Relaxed surfaces of CdTe (P63mc)

Miller indices refer to the conventional cell with roughly a = 4.6 Å, c = 7.6 Å. A slab's termination, or an adsorbate's site, needn't be the most stable one. Unless it was free, the lattice is the bulk crystal's, which may come from another functional.

A (10-10) slab (12 Cd and 12 Te atoms), relaxed in r2SCAN+rVV10 with the first 8 atoms held:
24
Lattice="4.6028 0 0 0 7.5569 0 0 0 35.6394" pbc="T T F"
Cd 2.301 0.001 15.162
Te 2.301 2.827 15.162
Cd 0 3.779 16.491
Te 0 6.606 16.491
Cd 0 0.001 19.148
Te 0 2.827 19.148
Cd 2.301 3.779 20.477
Te 2.301 6.606 20.477
Te 2.301 3.036 6.942
Cd 2.301 0.506 7.904
Cd 0 3.689 8.42
Te 0 6.611 8.534
Te 0 2.841 11.141
Cd 0 0.009 11.211
Cd 2.301 3.759 12.495
Te 2.301 6.594 12.518
Te 2.301 2.815 23.122
Cd 2.301 7.537 23.145
Cd 0 3.787 24.429
Te 0 6.619 24.499
Te 0 2.833 27.105
Cd 0 7.468 27.22
Cd 2.301 4.284 27.736
Te 2.301 6.815 28.697

A (11-20) slab (20 Cd and 20 Te atoms), relaxed in r2SCAN+rVV10 with the first 8 atoms held:
40
Lattice="7.5569 0 0 0 7.9723 0 0 0 35.0926" pbc="T T F"
Cd 0.001 1.329 16.396
Te 2.827 1.329 16.396
Cd 3.779 6.644 16.396
Te 6.606 6.644 16.396
Cd 3.779 2.657 18.697
Te 6.606 2.657 18.697
Cd 0.001 5.315 18.697
Te 2.827 5.315 18.697
Te 2.918 1.465 6.981
Te 6.696 6.507 6.981
Cd 0.355 0.868 7.795
Cd 4.134 7.104 7.795
Cd 3.761 2.613 9.39
Cd 7.54 5.36 9.39
Te 6.616 2.663 9.506
Te 2.838 5.309 9.506
Te 2.83 1.335 11.759
Cd 7.551 1.335 11.824
Cd 3.772 6.638 11.824
Te 6.609 6.637 11.759
Cd 3.768 2.644 14.077
Te 6.597 2.667 14.11
Te 2.818 5.306 14.11
Cd 7.547 5.328 14.077
Te 2.818 1.32 20.983
Cd 7.547 1.342 21.015
Cd 3.768 6.63 21.015
Te 6.597 6.653 20.983
Cd 3.772 2.652 23.268
Te 6.609 2.651 23.334
Te 2.83 5.322 23.334
Cd 7.551 5.321 23.268
Te 2.838 1.323 25.587
Te 6.616 6.65 25.587
Cd 7.54 1.373 25.703
Cd 3.761 6.599 25.703
Cd 4.134 3.118 27.297
Cd 0.355 4.854 27.297
Te 6.696 2.521 28.112
Te 2.918 5.451 28.112

A (21-30) slab (22 Cd and 22 Te atoms), relaxed in r2SCAN+rVV10 with the first 16 atoms held:
44
Lattice="7.5569 0 0 0 12.1779 0 0 0 29.9484" pbc="T T F"
Cd 3.779 7.829 12.212
Te 6.606 7.829 12.212
Cd 0.001 2.61 13.216
Te 2.827 2.61 13.216
Cd 3.779 0 13.719
Te 6.606 0 13.719
Cd 0.001 6.959 14.723
Te 2.827 6.959 14.723
Cd 3.779 4.349 15.225
Te 6.606 4.349 15.225
Cd 0.001 11.308 16.23
Te 2.827 11.308 16.23
Cd 3.779 8.698 16.732
Te 6.606 8.698 16.732
Cd 0.001 3.479 17.736
Te 2.827 3.479 17.736
Te 2.964 9.681 7.013
Te 6.717 6.798 7.554
Cd 0.408 9.225 7.893
Cd 4.15 7.532 8.244
Te 2.979 1.853 8.414
Cd 3.666 11.409 9.125
Te 6.587 11.301 9.195
Cd 0.439 1.523 9.321
Cd 0.011 6.136 10.135
Te 2.861 6.042 10.228
Cd 3.766 3.336 10.638
Te 6.62 3.502 10.712
Cd 0.003 10.434 11.724
Te 2.84 10.453 11.679
Cd 3.781 0.874 18.225
Te 6.618 0.855 18.269
Te 2.841 7.807 19.236
Cd 7.545 7.972 19.311
Te 6.639 5.266 19.721
Cd 3.789 5.172 19.813
Cd 4.217 9.785 20.627
Te 2.808 0.007 20.753
Cd 7.444 12.077 20.823
Te 6.757 9.455 21.534
Cd 0.372 3.776 21.704
Cd 4.186 2.083 22.055
Te 2.939 4.51 22.395
Te 6.742 1.627 22.936
